Relaxed structures: P63/mcm Ta5N6(10-10) on Fm-3m Cu(110)

1 cell of Ta5N6(10-10) on 6 of Cu(110), with [1-210] along [1-10]; the film is strained by +2.9% and −2.5% in the plane and −0.2% along its normal. The learned potential PET-MAD placed the film on the substrate, for up to three pairs of terminations. DFT then relaxed up to 6 Å on each side of the interface, with the rest of the substrate held and the rest of the film rigid, and the same atoms of each slab alone.

The interface (60 Cu, 36 N and 30 Ta atoms), relaxed in r2SCAN+rVV10:
126
Lattice="5.0479 0 0 0 10.7081 0 0 0 38.4" pbc="T T F"
Cu 1.266 1.783 6.74
Cu 3.789 1.783 6.74
Cu 1.266 5.352 6.74
Cu 3.789 5.352 6.74
Cu 1.266 8.921 6.74
Cu 3.789 8.921 6.74
Cu 0.004 3.568 7.875
Cu 2.528 3.568 7.875
Cu 0.004 7.137 7.875
Cu 2.528 7.137 7.875
Cu 0.004 10.706 7.875
Cu 2.528 10.706 7.875
Cu 1.267 1.785 9.173
Cu 3.791 1.785 9.173
Cu 1.267 5.354 9.173
Cu 3.791 5.354 9.173
Cu 1.267 8.924 9.173
Cu 3.791 8.924 9.173
Cu 0.001 0 10.408
Cu 2.525 0 10.408
Cu 0.001 3.569 10.408
Cu 2.525 3.569 10.408
Cu 0.001 7.139 10.408
Cu 2.525 7.139 10.408
Cu 1.262 1.785 11.646
Cu 3.786 1.785 11.646
Cu 1.262 5.354 11.646
Cu 3.786 5.354 11.646
Cu 1.262 8.924 11.646
Cu 3.786 8.924 11.646
Cu 0.003 0.001 12.906
Cu 2.523 0.004 12.878
Cu 0.002 3.591 12.895
Cu 2.527 3.596 12.935
Cu 0.004 7.109 12.93
Cu 2.526 7.114 12.905
Cu 3.781 1.827 14.142
Cu 1.271 8.882 14.134
Cu 3.799 8.882 14.133
Cu 1.276 1.827 14.158
Cu 1.272 5.354 14.216
Cu 3.783 5.351 14.202
Cu 2.556 10.698 15.304
Cu 0.023 0.016 15.358
Cu 5.044 3.606 15.369
Cu 2.547 7.092 15.437
Cu 0.006 7.079 15.499
Cu 2.501 3.636 15.568
Cu 3.849 1.745 16.61
Cu 1.251 8.97 16.573
Cu 3.829 8.986 16.593
Cu 1.337 1.672 16.66
Cu 3.831 5.327 16.915
Cu 1.306 5.461 17.014
Cu 0.255 3.418 17.713
Cu 2.545 7.437 17.839
Cu 2.522 10.655 17.778
Cu 5.043 10.678 17.902
Cu 2.685 3.323 18.042
Cu 5.017 7.35 17.995
Ta 1.48 1.367 19.701
Ta 3.341 9.326 19.807
N 4.891 0.06 19.896
N 3.089 2.646 19.923
Ta 4.637 4.036 19.93
N 4.91 7.953 19.942
N 3.11 5.391 20.015
Ta 1.546 6.666 20.002
N 2.355 0.012 21.22
Ta 4.003 1.331 21.293
N 0.586 2.646 21.293
N 2.36 8.03 21.304
Ta 2.24 3.99 21.44
N 0.61 5.342 21.356
Ta 4.047 6.688 21.402
Ta 0.696 9.382 21.38
N 4.824 0.048 22.838
Ta 3.137 9.384 22.849
N 3.159 2.62 22.866
Ta 4.848 3.996 22.894
N 3.163 5.363 22.889
N 4.838 8.031 22.868
Ta 3.991 1.337 24.279
Ta 2.286 4.011 24.334
Ta 3.993 6.696 24.288
Ta 0.656 9.376 24.315
N 2.333 0.043 24.38
N 0.609 2.63 24.394
N 0.606 5.395 24.396
N 2.336 7.996 24.385
N 4.844 0.018 25.813
Ta 1.471 1.339 25.845
N 3.145 2.656 25.811
N 3.143 5.376 25.814
Ta 1.47 6.694 25.847
N 4.846 8.014 25.811
Ta 4.822 4.016 25.884
Ta 3.167 9.37 25.885
N 2.3 0.028 27.337
N 0.644 2.649 27.337
Ta 2.335 4.016 27.335
N 0.641 5.382 27.337
N 2.299 8 27.336
Ta 0.608 9.369 27.337
Ta 1.472 1.34 28.801
Ta 4.78 4.014 28.767
Ta 1.47 6.696 28.802
Ta 3.209 9.366 28.77
N 4.882 0.024 28.859
N 3.108 2.649 28.856
N 3.107 5.377 28.858
N 4.881 8.003 28.857
N 2.339 0.016 30.325
N 0.602 2.657 30.326
N 0.602 5.371 30.326
N 2.34 8.009 30.329
Ta 2.289 4.017 30.352
Ta 0.652 9.368 30.354
Ta 3.993 1.338 30.52
Ta 3.995 6.695 30.519
N 4.726 0.002 31.729
N 3.264 2.674 31.727
Ta 4.69 4.015 31.674
N 3.261 5.356 31.725
N 4.727 8.026 31.732
Ta 3.297 9.368 31.681

The strained slab of P63/mcm Ta5N6(10-10) alone (36 N and 30 Ta atoms), relaxed in r2SCAN+rVV10:
66
Lattice="5.0479 0 0 0 10.7081 0 0 0 25.6" pbc="T T F"
N 4.916 0.063 6.819
N 3.111 2.603 6.817
N 3.111 5.419 6.825
N 4.913 7.957 6.817
Ta 4.584 4.011 6.949
Ta 3.441 9.369 6.948
Ta 1.492 1.329 6.985
Ta 1.484 6.685 6.988
N 2.335 0.015 8.343
Ta 4.014 1.333 8.29
N 0.643 2.651 8.339
N 0.642 5.369 8.342
Ta 4.013 6.69 8.294
N 2.335 8.004 8.338
Ta 2.265 4.009 8.37
Ta 0.713 9.363 8.367
N 4.833 0.026 9.845
N 3.193 2.639 9.846
N 3.191 5.38 9.846
N 4.833 7.995 9.846
Ta 4.886 4.01 9.882
Ta 3.139 9.365 9.881
Ta 4.013 1.333 11.281
Ta 2.313 4.01 11.313
Ta 4.011 6.686 11.282
Ta 0.665 9.364 11.312
N 2.347 0.035 11.381
N 0.63 2.631 11.381
N 0.629 5.39 11.381
N 2.347 7.985 11.381
N 4.862 0.012 12.802
Ta 1.488 1.333 12.835
N 3.163 2.65 12.8
N 3.161 5.37 12.804
Ta 1.487 6.688 12.836
N 4.863 8.007 12.8
Ta 4.84 4.01 12.874
Ta 3.185 9.364 12.874
N 2.317 0.022 14.326
N 0.661 2.643 14.326
Ta 2.352 4.01 14.324
N 0.659 5.376 14.326
N 2.317 7.994 14.325
Ta 0.626 9.363 14.326
N 4.9 0.018 15.848
Ta 1.49 1.334 15.79
N 3.126 2.643 15.845
Ta 4.798 4.008 15.756
N 3.125 5.371 15.848
Ta 1.488 6.69 15.792
N 4.899 7.997 15.846
Ta 3.227 9.36 15.759
N 2.356 0.01 17.314
N 0.62 2.651 17.315
Ta 2.307 4.011 17.341
N 0.62 5.365 17.315
N 2.358 8.003 17.318
Ta 0.67 9.362 17.343
Ta 4.011 1.332 17.509
Ta 4.012 6.689 17.508
N 3.282 2.667 18.716
Ta 4.708 4.009 18.663
N 3.278 5.349 18.714
N 4.745 8.02 18.721
Ta 3.315 9.362 18.67
N 4.744 10.704 18.719

The interface (60 Cu, 36 N and 30 Ta atoms), relaxed in r2SCAN+rVV10:
126
Lattice="5.0479 0 0 0 10.7081 0 0 0 40.32" pbc="T T F"
Cu 1.266 1.783 7.354
Cu 3.789 1.783 7.354
Cu 1.266 5.352 7.354
Cu 3.789 5.352 7.354
Cu 1.266 8.921 7.354
Cu 3.789 8.921 7.354
Cu 0.004 3.568 8.489
Cu 2.528 3.568 8.489
Cu 0.004 7.137 8.489
Cu 2.528 7.137 8.489
Cu 0.004 10.706 8.489
Cu 2.528 10.706 8.489
Cu 1.267 1.785 9.786
Cu 3.791 1.785 9.786
Cu 1.267 5.354 9.786
Cu 3.791 5.354 9.786
Cu 1.267 8.924 9.786
Cu 3.791 8.924 9.786
Cu 0.001 0 11.021
Cu 2.525 0 11.021
Cu 0.001 3.569 11.021
Cu 2.525 3.569 11.021
Cu 0.001 7.139 11.021
Cu 2.525 7.139 11.021
Cu 1.262 1.785 12.26
Cu 3.786 1.785 12.26
Cu 1.262 5.354 12.26
Cu 3.786 5.354 12.26
Cu 1.262 8.924 12.26
Cu 3.786 8.924 12.26
Cu 2.523 3.549 13.521
Cu 0.002 3.553 13.511
Cu 5.047 7.142 13.523
Cu 2.525 7.151 13.514
Cu 2.52 10.706 13.507
Cu 0 0.006 13.551
Cu 1.256 5.335 14.749
Cu 3.78 5.324 14.728
Cu 1.262 1.772 14.799
Cu 3.79 1.782 14.769
Cu 1.253 8.935 14.787
Cu 3.795 8.938 14.783
Cu 2.542 0.036 15.964
Cu 0.022 3.511 16.01
Cu 2.507 7.086 15.989
Cu 5.025 7.123 16.02
Cu 2.486 3.519 16.057
Cu 0.039 0.061 16.162
Cu 3.774 5.214 17.148
Cu 1.134 5.302 17.22
Cu 3.748 8.842 17.249
Cu 3.855 1.906 17.297
Cu 1.301 8.827 17.297
Cu 1.26 2.077 17.75
Cu 2.586 0.11 18.265
Cu 2.571 6.704 18.486
Cu 4.997 7.261 18.645
Cu 0.077 10.488 18.597
Cu 2.352 4.146 18.92
Cu 4.814 4.907 19.248
N 2.059 2.303 19.668
Ta 2.128 8.794 19.858
N 3.655 10.202 19.878
Ta 2.854 1.066 20.894
Ta 2.946 6.153 21.02
Ta 1.075 3.453 21.149
N 4.573 4.831 21.229
Ta 4.616 8.792 21.182
N 4.568 2.018 21.336
N 1.256 7.441 21.253
N 1.302 10.189 21.273
N 2.064 4.759 22.536
N 2.032 2.085 22.586
Ta 0.444 6.143 22.623
N 3.802 7.405 22.63
Ta 0.376 0.649 22.675
Ta 3.735 3.428 22.75
N 3.816 10.128 22.683
Ta 2.14 8.787 22.76
N 4.655 2.035 24.189
Ta 1.283 3.415 24.165
N 4.664 4.808 24.172
N 1.228 7.375 24.197
Ta 4.589 8.754 24.196
N 1.232 10.145 24.208
Ta 3.763 3.412 25.634
Ta 2.108 8.765 25.633
Ta 0.412 0.734 25.674
N 2.085 2.055 25.708
N 2.084 4.768 25.705
Ta 0.41 6.089 25.672
N 3.786 7.406 25.709
N 3.784 10.124 25.704
N 4.61 2.051 27.13
N 4.608 4.771 27.133
N 1.262 7.409 27.13
N 1.261 10.121 27.132
Ta 2.935 0.734 27.164
Ta 1.239 3.412 27.203
Ta 2.934 6.089 27.166
Ta 4.632 8.765 27.204
N 2.12 2.047 28.643
Ta 3.807 3.405 28.629
N 2.092 4.768 28.623
N 3.754 7.404 28.657
Ta 2.075 8.767 28.67
N 3.731 10.144 28.663
Ta 1.222 3.446 30.061
N 4.583 4.767 30.136
Ta 2.977 6.022 30.105
Ta 4.676 8.793 30.111
Ta 2.864 0.748 30.213
N 4.614 2.044 30.154
N 1.336 7.419 30.27
N 1.284 10.098 30.314
Ta 0.325 0.841 31.526
N 3.838 7.337 31.508
Ta 3.767 3.474 31.612
N 2.05 4.837 31.63
N 2.114 2.07 31.686
Ta 2.324 8.696 31.696
N 3.828 10.184 31.662
Ta 0.477 6.357 32.005
Ta 1.157 3.47 32.908
N 4.755 4.749 33.024
N 1.313 7.685 33.038

The strained slab of P63/mcm Ta5N6(10-10) alone (36 N and 30 Ta atoms), relaxed in r2SCAN+rVV10:
66
Lattice="5.0479 0 0 0 10.7081 0 0 0 26.88" pbc="T T F"
N 2.112 2.349 6.833
N 3.671 10.098 6.817
Ta 2.244 8.784 6.954
Ta 2.907 0.979 7.853
Ta 1.052 3.314 8.139
N 4.566 4.728 8.114
N 1.296 7.403 8.241
Ta 4.635 8.809 8.23
N 1.339 10.159 8.241
Ta 3.143 6.135 8.329
N 4.585 1.956 8.382
N 2.116 4.713 9.513
N 2.034 2.058 9.591
Ta 0.461 6.067 9.584
Ta 0.417 0.618 9.712
N 3.823 7.458 9.721
N 3.821 10.142 9.705
Ta 3.748 3.403 9.767
Ta 2.139 8.786 9.785
N 4.679 2.027 11.201
Ta 1.299 3.402 11.188
N 4.69 4.793 11.186
N 1.229 7.372 11.213
Ta 4.61 8.761 11.23
N 1.262 10.136 11.236
Ta 0.431 0.732 12.694
N 2.104 2.054 12.728
Ta 3.782 3.41 12.654
N 2.103 4.767 12.725
Ta 0.429 6.087 12.692
N 3.805 7.405 12.728
Ta 2.127 8.764 12.653
N 3.803 10.123 12.724
N 4.628 2.05 14.15
N 1.281 7.407 14.15
Ta 2.954 0.733 14.184
Ta 1.258 3.41 14.223
N 4.626 4.77 14.153
Ta 2.952 6.088 14.186
Ta 4.65 8.764 14.223
N 1.279 10.12 14.152
Ta 3.825 3.403 15.649
N 2.111 4.767 15.643
N 2.139 2.046 15.663
N 3.772 7.403 15.676
Ta 2.094 8.766 15.69
N 3.749 10.143 15.683
Ta 1.241 3.445 17.081
Ta 2.996 6.021 17.125
Ta 4.694 8.792 17.131
Ta 2.883 0.747 17.232
N 4.632 2.043 17.174
N 4.602 4.766 17.155
N 1.355 7.418 17.289
N 1.302 10.097 17.333
Ta 0.343 0.84 18.546
N 3.857 7.336 18.528
Ta 3.785 3.472 18.632
N 2.133 2.069 18.706
N 2.069 4.835 18.65
Ta 2.342 8.694 18.716
N 3.847 10.183 18.682
Ta 0.495 6.355 19.024
Ta 1.175 3.468 19.928
N 4.774 4.747 20.044
N 1.332 7.684 20.057

The interface (60 Cu, 36 N and 30 Ta atoms), relaxed in r2SCAN+rVV10:
126
Lattice="5.0479 0 0 0 10.7081 0 0 0 38.4" pbc="T T F"
Cu 1.266 1.783 6.87
Cu 3.789 1.783 6.87
Cu 1.266 5.352 6.87
Cu 3.789 5.352 6.87
Cu 1.266 8.921 6.87
Cu 3.789 8.921 6.87
Cu 0.004 3.568 8.006
Cu 2.528 3.568 8.006
Cu 0.004 7.137 8.006
Cu 2.528 7.137 8.006
Cu 0.004 10.706 8.006
Cu 2.528 10.706 8.006
Cu 1.267 1.785 9.303
Cu 3.791 1.785 9.303
Cu 1.267 5.354 9.303
Cu 3.791 5.354 9.303
Cu 1.267 8.924 9.303
Cu 3.791 8.924 9.303
Cu 0.001 0 10.538
Cu 2.525 0 10.538
Cu 0.001 3.569 10.538
Cu 2.525 3.569 10.538
Cu 0.001 7.139 10.538
Cu 2.525 7.139 10.538
Cu 1.262 1.785 11.776
Cu 3.786 1.785 11.776
Cu 1.262 5.354 11.776
Cu 3.786 5.354 11.776
Cu 1.262 8.924 11.776
Cu 3.786 8.924 11.776
Cu 0.001 3.524 13.035
Cu 2.526 3.52 13.034
Cu 0.003 7.192 13.027
Cu 0.005 0.001 13.057
Cu 2.526 0.001 13.066
Cu 2.527 7.197 13.057
Cu 1.269 5.359 14.185
Cu 3.78 5.369 14.191
Cu 3.795 1.699 14.336
Cu 1.266 9.011 14.343
Cu 1.273 1.711 14.363
Cu 3.793 9.003 14.365
Cu 0.003 3.523 15.489
Cu 2.554 3.497 15.484
Cu 0.013 7.193 15.467
Cu 2.52 7.268 15.571
Cu 0.011 0.012 15.73
Cu 2.537 10.691 15.774
Cu 1.371 5.345 16.535
Cu 3.744 5.422 16.559
Cu 3.78 1.825 16.918
Cu 1.207 8.883 16.917
Cu 1.295 1.849 17.052
Cu 3.802 8.851 17.1
Cu 0.001 3.931 17.837
Cu 0.09 6.771 17.841
Cu 2.615 3.761 17.942
Cu 4.892 0.132 18.246
Cu 2.569 6.994 18.223
Cu 2.367 10.513 18.331
N 4.644 4.056 19.742
N 1.115 6.853 19.65
Ta 4.619 8.307 19.725
N 4.592 1.383 19.821
Ta 1.117 2.653 19.762
N 1.204 9.567 19.762
Ta 0.363 5.481 20.889
Ta 0.367 0.098 21.091
Ta 3.669 2.764 21.126
Ta 2.091 8.159 21.101
N 2.022 1.396 21.233
N 2 4.163 21.165
N 3.765 6.766 21.162
N 3.742 9.533 21.23
Ta 2.887 0.112 22.645
N 4.524 1.44 22.647
N 4.529 4.17 22.579
Ta 2.886 5.454 22.586
N 1.236 6.763 22.561
N 1.242 9.479 22.638
Ta 1.158 2.801 22.712
Ta 4.602 8.125 22.697
Ta 3.752 2.801 24.146
N 2.077 4.186 24.14
N 3.684 6.744 24.137
Ta 2.008 8.125 24.138
N 2.079 1.413 24.159
N 3.682 9.51 24.156
Ta 2.882 0.109 25.636
Ta 1.185 2.787 25.596
Ta 2.88 5.464 25.634
Ta 4.578 8.141 25.595
N 4.555 1.431 25.67
N 4.554 4.144 25.668
N 1.208 6.782 25.671
N 1.206 9.5 25.666
Ta 0.356 0.113 27.125
N 2.03 1.431 27.094
N 2.027 4.143 27.094
Ta 0.353 5.467 27.127
N 3.734 6.786 27.096
N 3.735 9.495 27.094
Ta 3.704 2.788 27.169
Ta 2.059 8.14 27.169
N 4.591 1.438 28.603
Ta 1.222 2.787 28.597
N 4.588 4.137 28.603
N 1.174 6.79 28.604
Ta 4.542 8.142 28.601
N 1.176 9.491 28.602
Ta 0.363 0.108 30.083
Ta 3.654 2.788 30.116
N 2.017 4.155 30.146
Ta 0.36 5.466 30.084
Ta 2.108 8.143 30.115
N 3.744 9.516 30.14
N 2.019 1.418 30.153
N 3.746 6.773 30.153
Ta 2.887 0.104 31.423
Ta 2.88 5.464 31.417
Ta 0.93 2.787 31.514
Ta 4.832 8.147 31.516
N 4.512 1.366 31.588
N 4.506 4.207 31.588
N 1.254 6.722 31.591
N 1.258 9.56 31.59

The strained slab of P63/mcm Ta5N6(10-10) alone (36 N and 30 Ta atoms), relaxed in r2SCAN+rVV10:
66
Lattice="5.0479 0 0 0 10.7081 0 0 0 25.6" pbc="T T F"
N 4.685 1.48 6.879
Ta 1.087 2.813 6.941
N 4.685 4.146 6.879
N 1.119 6.834 6.879
Ta 4.717 8.167 6.941
N 1.118 9.5 6.879
Ta 0.378 0.136 8.093
Ta 0.378 5.49 8.093
Ta 3.701 2.813 8.249
Ta 2.102 8.167 8.249
N 2.045 1.42 8.316
N 2.045 4.206 8.316
N 3.759 6.774 8.316
N 3.758 9.56 8.316
Ta 2.902 0.136 9.74
N 4.547 1.456 9.742
N 4.547 4.169 9.742
Ta 2.902 5.49 9.739
N 1.257 6.811 9.742
N 1.257 9.523 9.742
Ta 1.181 2.813 9.827
Ta 4.622 8.167 9.827
N 2.098 1.427 11.276
Ta 3.774 2.813 11.27
N 2.097 4.199 11.275
N 3.706 6.781 11.275
Ta 2.03 8.167 11.27
N 3.706 9.553 11.275
Ta 1.206 2.813 12.726
Ta 4.599 8.167 12.725
Ta 2.902 0.135 12.766
N 4.575 1.457 12.8
N 4.574 4.17 12.797
Ta 2.901 5.49 12.764
N 1.229 6.808 12.8
N 1.227 9.526 12.796
N 2.05 1.457 14.223
N 2.047 4.17 14.223
N 3.755 6.812 14.226
N 3.756 9.521 14.224
Ta 0.377 0.139 14.255
Ta 3.724 2.814 14.298
Ta 0.374 5.493 14.256
Ta 2.08 8.167 14.298
N 4.611 1.464 15.732
Ta 1.243 2.813 15.726
N 4.609 4.163 15.732
N 1.195 6.816 15.733
Ta 4.562 8.168 15.73
N 1.197 9.518 15.731
Ta 0.384 0.135 17.213
Ta 3.674 2.814 17.245
Ta 0.381 5.492 17.213
Ta 2.128 8.169 17.244
N 2.04 1.444 17.282
N 2.037 4.181 17.276
N 3.767 6.799 17.283
N 3.765 9.542 17.269
Ta 2.901 5.49 18.546
Ta 2.908 0.131 18.553
Ta 0.951 2.813 18.643
Ta 4.853 8.173 18.646
N 4.533 1.392 18.717
N 4.527 4.233 18.718
N 1.275 6.749 18.72
N 1.278 9.586 18.719
